Relaxed structures from a DFT study of an adlayer of Me-amd on Cu(111)

They can include metastable forms and reference structures, such as a clean host or a free molecule. Learned potentials proposed many of the starting structures, and made any amorphous part.

A slab (C12Cu100H27N6), relaxed in rev-vdW-DF2 with the first 50 atoms held:
145
Lattice="12.7551 0 0 -6.3776 11.0463 0 0 0 25" pbc="T T F"
Cu 1.275 0.736 6
Cu 3.826 0.736 6
Cu 6.378 0.736 6
Cu 8.929 0.736 6
Cu 11.48 0.736 6
Cu 0 2.946 6
Cu 2.551 2.946 6
Cu 5.102 2.946 6
Cu 7.653 2.946 6
Cu 10.204 2.946 6
Cu -1.276 5.155 6
Cu 1.275 5.155 6
Cu 3.826 5.155 6
Cu 6.378 5.155 6
Cu 8.929 5.155 6
Cu -2.551 7.364 6
Cu 0 7.364 6
Cu 2.551 7.364 6
Cu 5.102 7.364 6
Cu 7.653 7.364 6
Cu -3.827 9.573 6
Cu -1.276 9.573 6
Cu 1.275 9.573 6
Cu 3.826 9.573 6
Cu 6.378 9.573 6
Cu 0 0 8.083
Cu 2.551 0 8.083
Cu 5.102 0 8.083
Cu 7.653 0 8.083
Cu 10.204 0 8.083
Cu -1.276 2.209 8.083
Cu 1.276 2.209 8.083
Cu 3.826 2.209 8.083
Cu 6.378 2.209 8.083
Cu 8.929 2.209 8.083
Cu -2.551 4.418 8.083
Cu 0 4.418 8.083
Cu 2.551 4.418 8.083
Cu 5.102 4.418 8.083
Cu 7.653 4.418 8.083
Cu -3.827 6.628 8.083
Cu -1.276 6.628 8.083
Cu 1.275 6.628 8.083
Cu 3.826 6.628 8.083
Cu 6.378 6.628 8.083
Cu -5.102 8.837 8.083
Cu -2.551 8.837 8.083
Cu 0 8.837 8.083
Cu 2.551 8.837 8.083
Cu 5.102 8.837 8.083
Cu 5.103 1.483 10.11
Cu 7.642 1.49 10.111
Cu 6.362 3.696 10.129
Cu 8.918 3.687 10.122
Cu -2.561 5.89 10.115
Cu 5.102 5.91 10.115
Cu 7.64 5.895 10.123
Cu -3.844 8.111 10.11
Cu -2.558 10.306 10.093
Cu 0.012 10.308 10.124
Cu 2.57 10.3 10.15
Cu 2.516 1.479 10.159
Cu 10.233 1.455 10.156
Cu 3.78 3.647 10.162
Cu -1.254 3.674 10.152
Cu 0.025 5.896 10.2
Cu 2.545 5.895 10.167
Cu -1.252 8.08 10.156
Cu 1.271 8.074 10.206
Cu 3.792 8.115 10.238
Cu 6.369 8.144 10.159
Cu -5.131 10.349 10.207
Cu 5.108 10.308 10.219
Cu -0.016 1.477 10.274
Cu 1.267 3.697 10.254
Cu 3.892 0.704 12.09
Cu 8.848 0.781 12.107
Cu 10.139 2.96 12.145
Cu 3.905 5.102 12.106
Cu -1.342 5.199 12.14
Cu -2.61 7.364 12.146
Cu -3.768 9.565 12.136
Cu -1.273 9.602 12.142
Cu 6.378 0.744 12.186
Cu 5.131 2.928 12.183
Cu 7.627 2.968 12.198
Cu 6.393 5.155 12.202
Cu 8.908 5.152 12.2
Cu 5.121 7.345 12.18
Cu 7.663 7.328 12.155
Cu 1.262 9.594 12.181
Cu 1.33 0.752 12.34
Cu 2.58 2.909 12.345
Cu -0.086 3.019 12.312
Cu 1.327 5.188 12.336
Cu -0.071 7.402 12.319
Cu 3.792 9.591 12.327
Cu 6.458 9.552 12.312
Cu 11.422 0.717 12.363
Cu 2.576 7.344 12.36
N 1.985 1.837 14.12
N 1.976 6.201 14.132
N 4.402 10.742 14.13
H 3.903 0.96 14.209
H 9.129 1.003 14.241
H 3.871 5.266 14.192
N 0.015 3.046 14.286
N -0.026 7.351 14.3
N 6.388 9.563 14.297
H -1.76 8.506 14.425
H -1.536 4.435 14.465
H -4.452 8.761 14.5
C 9.664 0.282 14.883
C 3.062 1.194 14.883
C 0.966 2.344 14.867
C 3.065 5.569 14.883
C 0.988 6.751 14.889
C 5.297 10.031 14.868
C -1.02 3.687 15.088
C -1.065 7.986 15.102
C 7.375 8.841 15.087
H 2.543 10.577 15.208
H 2.75 0.24 15.347
H 7.055 7.806 15.317
H 10.963 2.973 15.431
H 2.74 4.649 15.405
H 3.53 6.254 15.616
H 3.471 1.857 15.667
H -1.66 7.252 15.678
H 10.008 0.847 15.768
H -0.659 8.741 15.799
H -0.609 4.212 15.968
H -5.135 9.354 16.034
C 4.999 9.757 16.326
C 0.934 2.074 16.355
C 1.086 6.683 16.395
H 3.938 9.501 16.456
H 1.203 1.028 16.559
H 1.385 5.68 16.728
H 5.601 8.929 16.713
H -0.057 2.265 16.78
H 1.857 7.383 16.759
H 1.664 2.7 16.894
H 0.141 6.94 16.881
H 5.194 10.644 16.95

A slab (C12Cu100H27N6), relaxed in rev-vdW-DF2 with the first 50 atoms held:
145
Lattice="12.7551 0 0 -6.3776 11.0463 0 0 0 25" pbc="T T F"
Cu 1.275 0.736 6
Cu 3.826 0.736 6
Cu 6.378 0.736 6
Cu 8.929 0.736 6
Cu 11.48 0.736 6
Cu 0 2.946 6
Cu 2.551 2.946 6
Cu 5.102 2.946 6
Cu 7.653 2.946 6
Cu 10.204 2.946 6
Cu -1.276 5.155 6
Cu 1.275 5.155 6
Cu 3.826 5.155 6
Cu 6.378 5.155 6
Cu 8.929 5.155 6
Cu -2.551 7.364 6
Cu 0 7.364 6
Cu 2.551 7.364 6
Cu 5.102 7.364 6
Cu 7.653 7.364 6
Cu -3.827 9.573 6
Cu -1.276 9.573 6
Cu 1.275 9.573 6
Cu 3.826 9.573 6
Cu 6.378 9.573 6
Cu 0 0 8.083
Cu 2.551 0 8.083
Cu 5.102 0 8.083
Cu 7.653 0 8.083
Cu 10.204 0 8.083
Cu -1.276 2.209 8.083
Cu 1.276 2.209 8.083
Cu 3.826 2.209 8.083
Cu 6.378 2.209 8.083
Cu 8.929 2.209 8.083
Cu -2.551 4.418 8.083
Cu 0 4.418 8.083
Cu 2.551 4.418 8.083
Cu 5.102 4.418 8.083
Cu 7.653 4.418 8.083
Cu -3.827 6.628 8.083
Cu -1.276 6.628 8.083
Cu 1.275 6.628 8.083
Cu 3.826 6.628 8.083
Cu 6.378 6.628 8.083
Cu -5.102 8.837 8.083
Cu -2.551 8.837 8.083
Cu 0 8.837 8.083
Cu 2.551 8.837 8.083
Cu 5.102 8.837 8.083
Cu 7.654 1.48 10.123
Cu 8.922 3.691 10.115
Cu -2.572 5.899 10.12
Cu 0.003 5.888 10.126
Cu 7.629 5.89 10.124
Cu -3.84 8.109 10.124
Cu -1.284 8.095 10.137
Cu 1.265 8.097 10.128
Cu 3.831 8.105 10.133
Cu -2.555 10.307 10.11
Cu -0.007 10.305 10.128
Cu 2.55 10.306 10.134
Cu 2.531 1.473 10.166
Cu 5.103 1.516 10.159
Cu 10.233 1.452 10.172
Cu -1.253 3.672 10.156
Cu 1.281 3.655 10.185
Cu 6.342 3.679 10.164
Cu 2.577 5.868 10.168
Cu 5.077 5.874 10.167
Cu 6.376 8.142 10.164
Cu -5.132 10.349 10.23
Cu 5.117 10.324 10.21
Cu -0.016 1.479 10.275
Cu 3.813 3.675 10.267
Cu 3.892 0.677 12.104
Cu 10.152 2.975 12.146
Cu -1.331 5.228 12.136
Cu 6.404 0.7 12.159
Cu 8.886 0.724 12.162
Cu 7.672 2.948 12.158
Cu 1.253 5.187 12.155
Cu 6.402 5.174 12.179
Cu 8.915 5.163 12.198
Cu 7.674 7.337 12.155
Cu -2.562 7.379 12.206
Cu -0.011 7.372 12.2
Cu 2.518 7.389 12.165
Cu 5.084 7.364 12.161
Cu -1.262 9.549 12.198
Cu 3.769 9.546 12.185
Cu -3.793 9.553 12.159
Cu 1.256 9.563 12.21
Cu 2.56 2.882 12.311
Cu -0.074 3.044 12.309
Cu 11.426 0.714 12.373
Cu 1.29 0.76 12.355
Cu 5.139 2.927 12.371
Cu 3.801 5.163 12.37
Cu 6.395 9.545 12.353
N 1.878 1.69 14.128
H 3.506 0.348 14.204
N 11.247 0.374 14.319
N 5.27 3.181 14.33
N 0.187 3.273 14.259
N 3.908 5.063 14.343
N 6.255 9.558 14.322
H -1.244 4.801 14.363
H 7.738 8.088 14.449
H 6.304 1.368 14.49
H 10.147 2.148 14.475
H 2.424 6.529 14.486
C 2.818 0.867 14.895
C 1.087 2.514 14.859
C 4.72 4.213 14.977
C -0.554 4.263 15.034
C 5.438 10.397 14.962
C 10.363 1.251 15.076
C 6.145 2.286 15.078
C 3.213 6.088 15.115
C 6.947 8.521 15.081
H 9.388 0.776 15.304
H 7.146 2.726 15.261
H 3.877 6.92 15.423
H 6.28 7.687 15.377
H 2.3 0.075 15.467
H 0.108 5.02 15.492
H 3.445 1.461 15.58
H -1.177 3.81 15.826
H 10.811 1.59 16.027
H 2.722 5.681 16.018
H 7.441 8.914 15.988
H 5.718 1.982 16.05
C 1.272 2.564 16.357
C 5.063 4.424 16.439
C 5.121 10.19 16.43
H 2.234 3.041 16.606
H 6.146 4.312 16.588
H 4.042 10.305 16.603
H 1.299 1.55 16.781
H 4.771 5.417 16.793
H 5.418 9.198 16.781
H 0.477 3.127 16.854
H 4.574 3.675 17.084
H 5.629 10.94 17.058

A slab (C12Cu100H27N6), relaxed in rev-vdW-DF2 with the first 50 atoms held:
145
Lattice="12.7551 0 0 -6.3776 11.0463 0 0 0 25" pbc="T T F"
Cu 1.275 0.736 6
Cu 3.826 0.736 6
Cu 6.378 0.736 6
Cu 8.929 0.736 6
Cu 11.48 0.736 6
Cu 0 2.946 6
Cu 2.551 2.946 6
Cu 5.102 2.946 6
Cu 7.653 2.946 6
Cu 10.204 2.946 6
Cu -1.276 5.155 6
Cu 1.275 5.155 6
Cu 3.826 5.155 6
Cu 6.378 5.155 6
Cu 8.929 5.155 6
Cu -2.551 7.364 6
Cu 0 7.364 6
Cu 2.551 7.364 6
Cu 5.102 7.364 6
Cu 7.653 7.364 6
Cu -3.827 9.573 6
Cu -1.276 9.573 6
Cu 1.275 9.573 6
Cu 3.826 9.573 6
Cu 6.378 9.573 6
Cu 0 0 8.083
Cu 2.551 0 8.083
Cu 5.102 0 8.083
Cu 7.653 0 8.083
Cu 10.204 0 8.083
Cu -1.276 2.209 8.083
Cu 1.276 2.209 8.083
Cu 3.826 2.209 8.083
Cu 6.378 2.209 8.083
Cu 8.929 2.209 8.083
Cu -2.551 4.418 8.083
Cu 0 4.418 8.083
Cu 2.551 4.418 8.083
Cu 5.102 4.418 8.083
Cu 7.653 4.418 8.083
Cu -3.827 6.628 8.083
Cu -1.276 6.628 8.083
Cu 1.275 6.628 8.083
Cu 3.826 6.628 8.083
Cu 6.378 6.628 8.083
Cu -5.102 8.837 8.083
Cu -2.551 8.837 8.083
Cu 0 8.837 8.083
Cu 2.551 8.837 8.083
Cu 5.102 8.837 8.083
Cu -0.002 1.476 10.133
Cu 2.551 1.473 10.128
Cu 5.105 1.473 10.127
Cu -1.285 3.679 10.128
Cu 1.272 3.685 10.132
Cu -0.004 5.895 10.116
Cu -3.836 8.105 10.127
Cu -1.276 8.106 10.121
Cu -5.1 10.312 10.128
Cu -2.551 10.315 10.129
Cu 5.091 10.312 10.13
Cu 7.674 1.497 10.238
Cu 10.174 1.462 10.175
Cu 3.819 3.723 10.168
Cu 6.386 3.678 10.162
Cu 8.902 3.693 10.207
Cu -2.583 5.873 10.174
Cu 2.561 5.89 10.167
Cu 5.08 5.902 10.207
Cu 7.656 5.878 10.17
Cu 1.28 8.134 10.167
Cu 3.835 8.093 10.173
Cu 6.345 8.082 10.17
Cu 0.023 10.302 10.163
Cu 2.526 10.328 10.196
Cu 5.056 2.921 12.149
Cu 1.278 0.738 12.21
Cu 3.802 0.731 12.199
Cu 6.321 0.714 12.168
Cu 11.521 0.739 12.175
Cu 0.001 2.942 12.201
Cu 2.514 2.914 12.164
Cu 10.244 2.964 12.164
Cu -1.254 5.149 12.182
Cu 1.242 5.149 12.173
Cu 6.361 5.157 12.18
Cu -0.032 7.336 12.151
Cu -2.539 7.405 12.156
Cu 2.523 7.366 12.171
Cu 7.676 7.389 12.16
Cu -3.832 9.586 12.202
Cu -1.313 9.575 12.18
Cu 3.864 9.577 12.166
Cu 6.405 9.609 12.162
Cu 8.955 5.181 12.35
Cu 8.955 0.729 12.361
Cu 7.62 2.96 12.354
Cu 3.793 5.141 12.366
Cu 5.116 7.377 12.363
Cu 1.249 9.561 12.352
N 9.106 0.459 14.316
N 7.359 3.315 14.286
N 8.749 5.172 14.308
N 3.744 5.338 14.334
N 5.022 7.277 14.333
N 1.383 9.615 14.32
H 6.334 1.493 14.434
H 10.12 2.289 14.445
H -0.063 8.109 14.431
H 6.432 8.819 14.447
H 2.791 3.478 14.474
H -2.513 6.625 14.473
C 7.911 4.344 14.935
C 6.504 2.401 15.035
C 4.287 6.371 14.983
C 2.15 10.495 14.969
C 9.913 1.408 15.074
C 2.959 4.373 15.095
C -3.325 6.202 15.085
C 5.693 8.323 15.097
C 0.676 8.596 15.088
H 5.509 2.832 15.259
H 10.894 0.989 15.373
H 1.959 4.761 15.373
H -3.99 7.043 15.361
H 4.998 9.11 15.449
H 1.348 7.797 15.46
H 0.12 9.017 15.944
H 9.398 1.776 15.98
H 6.966 2.074 15.984
H 3.471 4.038 16.015
H -2.865 5.799 16.005
H 6.244 7.926 15.969
C 7.584 4.578 16.395
C 4.049 6.514 16.474
C 2.36 10.352 16.463
H 6.581 4.212 16.64
H 7.632 5.645 16.643
H 3.021 6.226 16.731
H 4.213 7.541 16.816
H 2.236 9.313 16.789
H 3.362 10.687 16.756
H 4.723 5.857 17.049
H 1.631 10.965 17.02
H 8.3 4.053 17.051

A slab (C12Cu100H27N6), relaxed in rev-vdW-DF2 with the first 50 atoms held:
145
Lattice="12.7551 0 0 -6.3776 11.0463 0 0 0 25" pbc="T T F"
Cu 1.275 0.736 6
Cu 3.826 0.736 6
Cu 6.378 0.736 6
Cu 8.929 0.736 6
Cu 11.48 0.736 6
Cu 0 2.946 6
Cu 2.551 2.946 6
Cu 5.102 2.946 6
Cu 7.653 2.946 6
Cu 10.204 2.946 6
Cu -1.276 5.155 6
Cu 1.275 5.155 6
Cu 3.826 5.155 6
Cu 6.378 5.155 6
Cu 8.929 5.155 6
Cu -2.551 7.364 6
Cu 0 7.364 6
Cu 2.551 7.364 6
Cu 5.102 7.364 6
Cu 7.653 7.364 6
Cu -3.827 9.573 6
Cu -1.276 9.573 6
Cu 1.275 9.573 6
Cu 3.826 9.573 6
Cu 6.378 9.573 6
Cu 0 0 8.083
Cu 2.551 0 8.083
Cu 5.102 0 8.083
Cu 7.653 0 8.083
Cu 10.204 0 8.083
Cu -1.276 2.209 8.083
Cu 1.276 2.209 8.083
Cu 3.826 2.209 8.083
Cu 6.378 2.209 8.083
Cu 8.929 2.209 8.083
Cu -2.551 4.418 8.083
Cu 0 4.418 8.083
Cu 2.551 4.418 8.083
Cu 5.102 4.418 8.083
Cu 7.653 4.418 8.083
Cu -3.827 6.628 8.083
Cu -1.276 6.628 8.083
Cu 1.275 6.628 8.083
Cu 3.826 6.628 8.083
Cu 6.378 6.628 8.083
Cu -5.102 8.837 8.083
Cu -2.551 8.837 8.083
Cu 0 8.837 8.083
Cu 2.551 8.837 8.083
Cu 5.102 8.837 8.083
Cu 5.103 1.483 10.11
Cu 7.642 1.489 10.111
Cu 6.361 3.696 10.129
Cu 8.917 3.687 10.122
Cu -2.561 5.889 10.115
Cu 5.102 5.91 10.115
Cu 7.64 5.894 10.123
Cu -3.844 8.111 10.11
Cu -2.558 10.306 10.093
Cu 0.012 10.307 10.124
Cu 2.569 10.3 10.15
Cu 2.515 1.478 10.159
Cu 10.232 1.454 10.156
Cu 3.779 3.646 10.162
Cu -1.254 3.674 10.152
Cu 0.025 5.896 10.2
Cu 2.544 5.894 10.167
Cu -1.252 8.08 10.156
Cu 1.27 8.074 10.207
Cu 3.792 8.115 10.238
Cu 6.369 8.143 10.159
Cu -5.131 10.349 10.207
Cu 5.108 10.307 10.219
Cu -0.017 1.477 10.274
Cu 1.266 3.696 10.254
Cu 3.892 0.703 12.089
Cu 8.847 0.78 12.107
Cu 10.138 2.959 12.145
Cu 3.905 5.102 12.105
Cu -1.342 5.198 12.14
Cu -2.611 7.363 12.145
Cu -3.769 9.565 12.136
Cu -1.273 9.601 12.142
Cu 6.377 0.743 12.187
Cu 5.13 2.927 12.183
Cu 7.626 2.968 12.198
Cu 6.392 5.154 12.202
Cu 8.907 5.151 12.199
Cu 5.12 7.344 12.181
Cu 7.662 7.327 12.156
Cu 1.261 9.593 12.181
Cu 1.329 0.752 12.34
Cu 2.579 2.908 12.345
Cu -0.087 3.017 12.313
Cu 1.326 5.186 12.336
Cu -0.072 7.401 12.319
Cu 3.791 9.59 12.328
Cu 6.457 9.552 12.312
Cu 11.421 0.716 12.363
Cu 2.575 7.343 12.36
N 1.983 1.837 14.121
N 1.972 6.194 14.132
N 4.403 10.742 14.131
H 3.894 0.943 14.206
H 9.128 1.002 14.241
H 3.862 5.248 14.191
N 0.009 3.039 14.288
N -0.032 7.341 14.301
N 6.389 9.565 14.297
H -1.779 8.475 14.423
H -1.573 4.394 14.456
H -4.451 8.762 14.497
C 9.665 0.282 14.883
C 3.061 1.194 14.884
C 0.966 2.346 14.87
C 3.061 5.562 14.884
C 0.984 6.745 14.889
C 5.299 10.035 14.869
C -1.027 3.677 15.09
C -1.075 7.971 15.102
C 7.378 8.844 15.087
H 2.545 10.577 15.21
H 7.058 7.811 15.322
H 2.745 0.25 15.363
H 2.733 4.649 15.415
H 10.98 2.956 15.469
H 3.533 6.25 15.609
H 3.483 1.864 15.655
H -1.657 7.235 15.688
H 10.009 0.849 15.768
H -0.674 8.738 15.789
H -0.614 4.239 15.946
H -5.128 9.361 16.032
C 5.006 9.767 16.329
C 0.947 2.088 16.36
C 1.087 6.681 16.395
H 3.946 9.511 16.464
H 1.184 1.035 16.567
H 1.362 5.671 16.731
H 5.61 8.942 16.719
H -0.03 2.314 16.798
H 1.879 7.361 16.752
H 1.706 2.693 16.883
H 0.152 6.965 16.885
H 5.202 10.658 16.948

A slab (C16Cu100H36N8), relaxed in rev-vdW-DF2 with the first 50 atoms held:
160
Lattice="12.7551 0 0 -6.3776 11.0463 0 0 0 25" pbc="T T F"
Cu 1.275 0.736 6
Cu 3.826 0.736 6
Cu 6.378 0.736 6
Cu 8.929 0.736 6
Cu 11.48 0.736 6
Cu 0 2.946 6
Cu 2.551 2.946 6
Cu 5.102 2.946 6
Cu 7.653 2.946 6
Cu 10.204 2.946 6
Cu -1.276 5.155 6
Cu 1.275 5.155 6
Cu 3.826 5.155 6
Cu 6.378 5.155 6
Cu 8.929 5.155 6
Cu -2.551 7.364 6
Cu 0 7.364 6
Cu 2.551 7.364 6
Cu 5.102 7.364 6
Cu 7.653 7.364 6
Cu -3.827 9.573 6
Cu -1.276 9.573 6
Cu 1.275 9.573 6
Cu 3.826 9.573 6
Cu 6.378 9.573 6
Cu 0 0 8.083
Cu 2.551 0 8.083
Cu 5.102 0 8.083
Cu 7.653 0 8.083
Cu 10.204 0 8.083
Cu -1.276 2.209 8.083
Cu 1.276 2.209 8.083
Cu 3.826 2.209 8.083
Cu 6.378 2.209 8.083
Cu 8.929 2.209 8.083
Cu -2.551 4.418 8.083
Cu 0 4.418 8.083
Cu 2.551 4.418 8.083
Cu 5.102 4.418 8.083
Cu 7.653 4.418 8.083
Cu -3.827 6.628 8.083
Cu -1.276 6.628 8.083
Cu 1.275 6.628 8.083
Cu 3.826 6.628 8.083
Cu 6.378 6.628 8.083
Cu -5.102 8.837 8.083
Cu -2.551 8.837 8.083
Cu 0 8.837 8.083
Cu 2.551 8.837 8.083
Cu 5.102 8.837 8.083
Cu 5.075 1.452 10.144
Cu -1.29 3.68 10.109
Cu 1.267 3.681 10.115
Cu -2.581 5.885 10.148
Cu -0.002 5.902 10.102
Cu -3.84 8.108 10.118
Cu -1.274 8.109 10.103
Cu 5.09 10.31 10.126
Cu 2.553 1.442 10.194
Cu 0.023 1.462 10.164
Cu 7.673 1.516 10.212
Cu 10.168 1.469 10.161
Cu 3.805 3.718 10.151
Cu 6.37 3.688 10.16
Cu 8.902 3.708 10.189
Cu 2.566 5.891 10.15
Cu 7.634 5.874 10.19
Cu 1.289 8.137 10.16
Cu 3.845 8.087 10.165
Cu 6.346 8.077 10.165
Cu -5.1 10.334 10.159
Cu -2.551 10.331 10.157
Cu 0.033 10.306 10.157
Cu 2.53 10.338 10.203
Cu 5.101 5.881 10.264
Cu 6.369 0.738 12.135
Cu 11.449 0.737 12.144
Cu 2.483 2.946 12.137
Cu 5.013 2.907 12.094
Cu 1.23 5.161 12.149
Cu -0.02 7.344 12.139
Cu -2.521 7.421 12.133
Cu 2.537 7.356 12.147
Cu -1.255 9.553 12.145
Cu 6.38 9.595 12.148
Cu -0.036 2.977 12.158
Cu 10.225 2.978 12.151
Cu -1.248 5.164 12.156
Cu 7.673 7.388 12.159
Cu -3.828 9.551 12.173
Cu 3.852 9.569 12.17
Cu 7.62 2.988 12.321
Cu 6.367 5.111 12.325
Cu 9 5.22 12.295
Cu 1.237 0.747 12.361
Cu 3.815 0.699 12.367
Cu 8.922 0.765 12.388
Cu 3.765 5.144 12.362
Cu 5.12 7.362 12.371
Cu 1.285 9.559 12.361
N 7.011 3.969 14.119
H 5.304 2.725 14.159
N 3.651 0.45 14.337
N 1.37 0.856 14.336
N 8.867 5.343 14.261
N 3.597 5.401 14.326
N 5.014 7.24 14.347
H 0.866 7.551 14.347
N 1.525 9.537 14.333
H 5.71 0.092 14.448
N 8.845 0.612 14.367
H -0.601 1.531 14.392
H 2.469 3.636 14.412
H -2.24 6.622 14.392
H 9.761 2.491 14.495
H 6.479 8.728 14.47
C 6.001 3.217 14.863
C 7.884 4.697 14.861
C 2.494 0.569 14.993
C 4.223 6.378 14.989
C 2.007 10.58 15.01
C 4.817 0 15.084
C 0.161 1.153 15.092
C 2.736 4.484 15.065
C -2.972 6.143 15.06
C 5.727 8.249 15.119
C 1.072 8.361 15.067
C 9.379 1.705 15.167
H 1.783 4.955 15.38
H -1.638 9.98 15.375
H 6.45 2.408 15.468
H 5.381 3.858 15.51
H 5.058 9.053 15.486
H 12.484 0.261 15.586
H -3.489 6.947 15.618
H 0.131 8.54 15.625
H 10.214 1.388 15.819
H 8.613 2.173 15.812
H -2.4 5.529 15.783
H 1.829 7.979 15.773
H 0.315 1.939 15.856
H 4.998 0.592 16.001
H 3.226 4.057 15.96
H 6.268 7.825 15.987
C 7.756 4.808 16.363
C 2.48 0.358 16.493
C 4.046 6.506 16.491
C 2.039 10.574 16.525
H 7.511 5.847 16.639
H -3.399 10.457 16.745
H 6.993 4.151 16.787
H 8.717 4.574 16.845
H 3.081 6.106 16.821
H 4.11 7.553 16.812
H 1.466 0.329 16.902
H 7.992 0.462 16.922
H 3.078 10.519 16.89
H 3.035 1.16 17.007
H 4.836 5.951 17.026
H 1.481 9.738 16.956

A slab (C16Cu100H36N8), relaxed in rev-vdW-DF2 with the first 50 atoms held:
160
Lattice="12.7551 0 0 -6.3776 11.0463 0 0 0 25" pbc="T T F"
Cu 1.275 0.736 6
Cu 3.826 0.736 6
Cu 6.378 0.736 6
Cu 8.929 0.736 6
Cu 11.48 0.736 6
Cu 0 2.946 6
Cu 2.551 2.946 6
Cu 5.102 2.946 6
Cu 7.653 2.946 6
Cu 10.204 2.946 6
Cu -1.276 5.155 6
Cu 1.275 5.155 6
Cu 3.826 5.155 6
Cu 6.378 5.155 6
Cu 8.929 5.155 6
Cu -2.551 7.364 6
Cu 0 7.364 6
Cu 2.551 7.364 6
Cu 5.102 7.364 6
Cu 7.653 7.364 6
Cu -3.827 9.573 6
Cu -1.276 9.573 6
Cu 1.275 9.573 6
Cu 3.826 9.573 6
Cu 6.378 9.573 6
Cu 0 0 8.083
Cu 2.551 0 8.083
Cu 5.102 0 8.083
Cu 7.653 0 8.083
Cu 10.204 0 8.083
Cu -1.276 2.209 8.083
Cu 1.276 2.209 8.083
Cu 3.826 2.209 8.083
Cu 6.378 2.209 8.083
Cu 8.929 2.209 8.083
Cu -2.551 4.418 8.083
Cu 0 4.418 8.083
Cu 2.551 4.418 8.083
Cu 5.102 4.418 8.083
Cu 7.653 4.418 8.083
Cu -3.827 6.628 8.083
Cu -1.276 6.628 8.083
Cu 1.275 6.628 8.083
Cu 3.826 6.628 8.083
Cu 6.378 6.628 8.083
Cu -5.102 8.837 8.083
Cu -2.551 8.837 8.083
Cu 0 8.837 8.083
Cu 2.551 8.837 8.083
Cu 5.102 8.837 8.083
Cu 5.074 1.452 10.145
Cu -1.29 3.68 10.109
Cu 1.267 3.681 10.115
Cu -2.581 5.885 10.148
Cu -0.002 5.901 10.101
Cu -3.84 8.108 10.117
Cu -1.274 8.109 10.103
Cu 5.091 10.31 10.126
Cu 2.553 1.442 10.194
Cu 0.022 1.462 10.164
Cu 7.673 1.516 10.212
Cu 10.167 1.469 10.161
Cu 3.805 3.719 10.152
Cu 6.37 3.688 10.16
Cu 8.902 3.708 10.189
Cu 2.566 5.892 10.151
Cu 7.634 5.873 10.19
Cu 1.289 8.137 10.161
Cu 3.844 8.087 10.165
Cu 6.346 8.078 10.164
Cu -5.1 10.334 10.159
Cu -2.551 10.331 10.156
Cu 0.033 10.306 10.157
Cu 2.529 10.338 10.203
Cu 5.101 5.88 10.264
Cu 6.369 0.738 12.136
Cu 11.448 0.737 12.144
Cu 2.483 2.947 12.138
Cu 5.011 2.908 12.095
Cu 1.229 5.161 12.149
Cu -0.021 7.342 12.137
Cu -2.522 7.42 12.134
Cu -1.256 9.553 12.144
Cu 6.38 9.596 12.148
Cu -0.037 2.977 12.158
Cu 10.224 2.977 12.152
Cu -1.248 5.163 12.155
Cu 2.536 7.357 12.15
Cu 7.674 7.388 12.158
Cu -3.828 9.55 12.173
Cu 3.853 9.569 12.168
Cu 7.619 2.989 12.32
Cu 6.365 5.111 12.325
Cu 9 5.219 12.296
Cu 1.237 0.748 12.36
Cu 3.815 0.699 12.367
Cu 8.921 0.764 12.388
Cu 3.765 5.146 12.365
Cu 5.121 7.362 12.37
Cu 1.283 9.558 12.361
N 7.008 3.968 14.119
H 5.33 2.686 14.157
N 3.652 0.449 14.336
N 1.372 0.861 14.335
N 8.87 5.333 14.262
N 3.592 5.412 14.329
N 5.021 7.241 14.345
H 0.693 7.61 14.346
N 1.513 9.535 14.335
H 5.711 0.085 14.448
N 8.845 0.605 14.367
H -0.593 1.551 14.393
H 2.437 3.665 14.41
H -2.182 6.537 14.405
H 9.69 2.516 14.499
H 6.492 8.725 14.468
C 6 3.212 14.863
C 7.877 4.702 14.86
C 2.495 0.571 14.992
C 4.225 6.386 14.99
C 2.021 10.566 15.01
C 0.164 1.163 15.091
C 2.723 4.502 15.068
C -2.969 6.133 15.061
C 5.737 8.249 15.116
C 1.036 8.369 15.069
C -1.561 11.042 15.083
C 9.369 1.702 15.168
H 1.781 4.985 15.398
H -1.641 9.975 15.373
H 6.456 2.429 15.496
H 5.353 3.853 15.481
H -3.471 6.994 15.544
H 5.07 9.057 15.481
H 12.481 0.271 15.579
H 1.826 7.893 15.677
H 0.176 8.597 15.728
H 10.244 1.408 15.777
H -2.468 5.537 15.848
H 0.323 1.943 15.86
H 8.613 2.122 15.857
H 4.998 0.586 16.001
H 3.215 4.058 15.955
H 6.273 7.825 15.987
C 7.738 4.83 16.36
C 2.479 0.356 16.491
C 4.056 6.525 16.492
C 2.097 10.547 16.523
H 7.635 5.893 16.635
H -3.398 10.456 16.743
H 6.884 4.284 16.768
H 3.126 6.069 16.844
H 4.054 7.581 16.791
H 1.465 0.324 16.898
H 7.894 0.336 16.946
H 8.649 4.465 16.858
H 3.137 10.684 16.859
H 3.032 1.158 17.008
H 4.891 6.039 17.025
H 1.716 9.618 16.956
